Relaxed structures: I4/mmm Ca4As2O(001) on R-3m Bi2Te3(0001)

5 cells of Ca4As2O(001) on 6 of Bi2Te3(0001), with [010] along [1-210]; the film is strained by +0.8% and −3.0% in the plane and +0.7% along its normal. The learned potential PET-MAD placed the film on the substrate, for up to three pairs of terminations. DFT then relaxed up to 6 Å on each side of the interface, with the rest of the substrate held and the rest of the film rigid, and the same atoms of each slab alone.

The interface (30 As, 36 Bi, 60 Ca, 15 O and 54 Te atoms), relaxed in r2SCAN+rVV10:
195
Lattice="4.3932 0 0 0 22.8276 0 0 0 67.2" pbc="T T F"
Te 0.007 0.005 7.488
Te 2.204 3.81 7.488
Te 0.007 7.614 7.488
Te 2.204 11.419 7.488
Te 0.007 15.223 7.488
Te 2.204 19.028 7.488
Bi 2.203 1.273 9.195
Bi 0.007 5.078 9.195
Bi 2.203 8.882 9.195
Bi 0.007 12.687 9.195
Bi 2.203 16.492 9.195
Bi 0.007 20.296 9.195
Te 0.003 2.54 11.26
Te 2.2 6.345 11.26
Te 0.003 10.149 11.26
Te 2.2 13.954 11.26
Te 0.003 17.759 11.26
Te 2.2 21.563 11.26
Bi 0 0 13.296
Bi 2.197 3.805 13.296
Bi 0 7.609 13.296
Bi 2.197 11.414 13.296
Bi 0 15.218 13.296
Bi 2.197 19.023 13.296
Te 2.197 1.268 15.015
Te 0 5.073 15.015
Te 2.197 8.877 15.015
Te 0 12.682 15.015
Te 2.197 16.487 15.015
Te 0 20.291 15.015
Te 0 2.536 18.027
Te 2.197 6.341 18.027
Te 0 10.146 18.027
Te 2.197 13.95 18.027
Te 0 17.755 18.027
Te 2.197 21.559 18.027
Bi 0 0 19.747
Bi 2.197 3.805 19.747
Bi 0 7.609 19.747
Bi 2.197 11.414 19.747
Bi 0 15.218 19.747
Bi 2.197 19.023 19.747
Te 2.197 1.268 21.785
Te 0 5.073 21.785
Te 2.197 8.877 21.785
Te 0 12.682 21.785
Te 2.197 16.487 21.785
Te 0 20.291 21.785
Bi 0 2.536 23.823
Bi 2.197 6.341 23.823
Bi 0 10.146 23.823
Bi 2.197 13.95 23.823
Bi 0 17.755 23.823
Bi 2.197 21.559 23.823
Te 0 0 25.542
Te 2.197 3.805 25.542
Te 0 7.609 25.542
Te 2.197 11.414 25.542
Te 0 15.218 25.542
Te 2.197 19.023 25.542
Te 2.197 1.268 28.555
Te 0 5.073 28.555
Te 2.197 8.877 28.555
Te 0 12.682 28.555
Te 2.197 16.487 28.555
Te 0 20.291 28.555
Bi 0 2.536 30.274
Bi 2.197 6.341 30.274
Bi 0 10.146 30.274
Bi 2.197 13.95 30.274
Bi 0 17.755 30.274
Bi 2.197 21.559 30.274
Te 2.195 11.423 32.331
Te 0.001 15.239 32.279
Te 2.196 19.025 32.283
Te 0 22.82 32.343
Te 2.196 3.777 32.367
Te 4.393 7.617 32.417
Bi 2.188 1.224 34.337
Bi 2.189 8.951 34.338
Bi 2.192 16.53 34.34
Bi 0.003 5.005 34.388
Bi 0 12.718 34.371
Bi 0.001 20.188 34.37
Te 2.198 6.365 35.997
Te 2.194 13.972 36.081
Te 2.195 21.494 36.062
Te 4.391 2.5 36.183
Te 4.39 10.236 36.175
Te 4.392 17.724 36.22
Ca 2.162 1.868 38.902
Ca 2.161 10.967 38.898
Ca 2.159 15.481 39.064
Ca 2.159 20.174 39.07
Ca 2.157 6.413 39.155
As 4.357 13.221 39.528
As 4.354 17.829 39.542
As 4.357 22.441 39.524
As 4.355 4.125 39.56
As 4.355 8.702 39.555
O 2.159 15.539 41.55
Ca 4.356 1.86 41.634
O 2.159 6.415 41.627
Ca 4.356 10.971 41.633
Ca 2.159 17.829 41.624
O 2.159 20.119 41.554
Ca 2.159 4.116 41.675
Ca 4.355 6.414 41.706
Ca 2.159 8.713 41.673
Ca 2.16 13.235 41.657
Ca 4.356 15.515 41.659
Ca 4.356 20.144 41.663
Ca 2.16 22.425 41.655
O 2.16 1.852 41.782
O 2.16 10.978 41.778
As 4.356 4.133 43.781
As 4.356 8.698 43.781
As 4.356 13.264 43.781
As 4.356 17.829 43.781
As 4.356 22.395 43.781
Ca 2.159 1.849 44.31
Ca 2.159 6.415 44.31
Ca 2.159 10.98 44.31
Ca 2.159 15.546 44.31
Ca 2.159 20.111 44.31
Ca 4.356 4.132 46.734
Ca 4.356 8.697 46.734
Ca 4.356 13.263 46.734
Ca 4.356 17.829 46.734
Ca 4.356 22.394 46.734
As 2.159 1.849 47.264
As 2.159 6.415 47.264
As 2.159 10.981 47.264
As 2.159 15.546 47.264
As 2.159 20.112 47.264
Ca 4.356 1.85 49.39
Ca 2.159 4.132 49.389
O 4.356 4.132 49.39
Ca 4.356 6.415 49.39
Ca 2.159 8.698 49.389
O 4.356 8.698 49.39
Ca 4.356 10.981 49.39
Ca 2.159 13.263 49.389
O 4.356 13.264 49.39
Ca 4.356 15.546 49.39
Ca 2.159 17.829 49.389
O 4.356 17.829 49.39
Ca 4.356 20.112 49.39
Ca 2.159 22.394 49.389
O 4.356 22.395 49.39
As 2.159 1.85 51.515
As 2.159 6.415 51.515
As 2.159 10.981 51.515
As 2.159 15.546 51.515
As 2.159 20.112 51.515
Ca 4.356 4.132 52.044
Ca 4.356 8.698 52.044
Ca 4.356 13.263 52.044
Ca 4.356 17.829 52.044
Ca 4.356 22.394 52.044
Ca 2.159 1.849 54.468
Ca 2.159 6.415 54.468
Ca 2.159 10.98 54.468
Ca 2.159 15.546 54.468
Ca 2.159 20.111 54.468
As 4.356 4.132 54.998
As 4.356 8.698 54.998
As 4.356 13.263 54.998
As 4.356 17.829 54.998
As 4.356 22.394 54.998
Ca 4.353 1.849 57.113
Ca 2.157 4.132 57.127
Ca 4.353 6.415 57.113
Ca 2.157 8.698 57.127
Ca 4.353 10.98 57.113
Ca 2.157 13.263 57.127
Ca 4.353 15.546 57.113
Ca 2.157 17.829 57.127
Ca 4.353 20.111 57.113
Ca 2.157 22.394 57.127
O 2.158 1.848 57.177
O 2.158 6.414 57.177
O 2.158 10.979 57.177
O 2.158 15.545 57.177
O 2.158 20.11 57.177
As 4.353 4.13 59.248
As 4.353 8.696 59.248
As 4.353 13.261 59.248
As 4.353 17.827 59.248
As 4.353 22.392 59.248
Ca 2.159 1.853 59.66
Ca 2.159 6.419 59.66
Ca 2.159 10.985 59.66
Ca 2.159 15.55 59.66
Ca 2.159 20.116 59.66

The strained slab of I4/mmm Ca4As2O(001) alone (30 As, 60 Ca and 15 O atoms), relaxed in r2SCAN+rVV10:
105
Lattice="4.3932 0 0 0 22.8276 0 0 0 33.6" pbc="T T F"
Ca 2.155 1.858 6.527
Ca 2.163 6.426 6.524
Ca 2.156 10.993 6.531
Ca 2.16 15.556 6.528
Ca 2.154 20.119 6.527
As 4.355 4.135 6.938
As 4.358 8.701 6.939
As 4.355 13.271 6.94
As 4.355 17.829 6.941
As 4.354 22.396 6.936
O 2.16 1.853 9.005
O 2.16 6.419 9.009
O 2.161 10.986 9.002
O 2.161 15.55 9.016
O 2.16 20.116 9.004
Ca 4.358 1.853 9.079
Ca 2.16 4.138 9.056
Ca 4.357 6.419 9.079
Ca 2.159 8.702 9.056
Ca 4.357 10.985 9.079
Ca 2.161 13.269 9.062
Ca 4.357 15.55 9.08
Ca 2.161 17.834 9.06
Ca 4.357 20.116 9.08
Ca 2.162 22.399 9.056
As 4.357 4.138 11.196
As 4.357 8.703 11.196
As 4.357 13.269 11.196
As 4.357 17.834 11.196
As 4.357 22.4 11.196
Ca 2.161 1.855 11.726
Ca 2.161 6.42 11.726
Ca 2.161 10.986 11.726
Ca 2.161 15.551 11.726
Ca 2.161 20.117 11.726
Ca 4.358 4.137 14.15
Ca 4.358 8.703 14.15
Ca 4.358 13.268 14.15
Ca 4.358 17.834 14.15
Ca 4.358 22.399 14.15
As 2.16 1.855 14.68
As 2.16 6.42 14.68
As 2.16 10.986 14.68
As 2.16 15.552 14.68
As 2.16 20.117 14.68
Ca 4.357 1.855 16.806
Ca 2.161 4.138 16.805
O 4.357 4.138 16.805
Ca 4.357 6.42 16.806
Ca 2.161 8.703 16.805
O 4.357 8.703 16.805
Ca 4.357 10.986 16.806
Ca 2.161 13.269 16.805
O 4.357 13.269 16.805
Ca 4.357 15.552 16.806
Ca 2.161 17.834 16.805
O 4.357 17.834 16.805
Ca 4.357 20.117 16.806
Ca 2.161 22.4 16.805
O 4.357 22.4 16.805
As 2.161 1.855 18.93
As 2.161 6.421 18.93
As 2.161 10.986 18.93
As 2.161 15.552 18.93
As 2.161 20.117 18.93
Ca 4.357 4.138 19.46
Ca 4.357 8.703 19.46
Ca 4.357 13.269 19.46
Ca 4.357 17.834 19.46
Ca 4.357 22.4 19.46
Ca 2.161 1.855 21.884
Ca 2.161 6.42 21.884
Ca 2.161 10.986 21.884
Ca 2.161 15.551 21.884
Ca 2.161 20.117 21.884
As 4.357 4.138 22.414
As 4.357 8.703 22.414
As 4.357 13.269 22.414
As 4.357 17.834 22.414
As 4.357 22.4 22.414
Ca 4.354 1.855 24.528
Ca 2.159 4.138 24.543
Ca 4.354 6.42 24.528
Ca 2.159 8.703 24.543
Ca 4.354 10.986 24.528
Ca 2.159 13.269 24.543
Ca 4.354 15.551 24.528
Ca 2.159 17.834 24.543
Ca 4.354 20.117 24.528
Ca 2.159 22.4 24.543
O 2.16 1.854 24.592
O 2.16 6.419 24.592
O 2.16 10.985 24.592
O 2.16 15.55 24.592
O 2.16 20.116 24.592
As 4.355 4.136 26.663
As 4.355 8.701 26.663
As 4.355 13.267 26.663
As 4.355 17.832 26.663
As 4.355 22.398 26.663
Ca 2.16 1.859 27.076
Ca 2.16 6.424 27.076
Ca 2.16 10.99 27.076
Ca 2.16 15.556 27.076
Ca 2.16 20.121 27.076
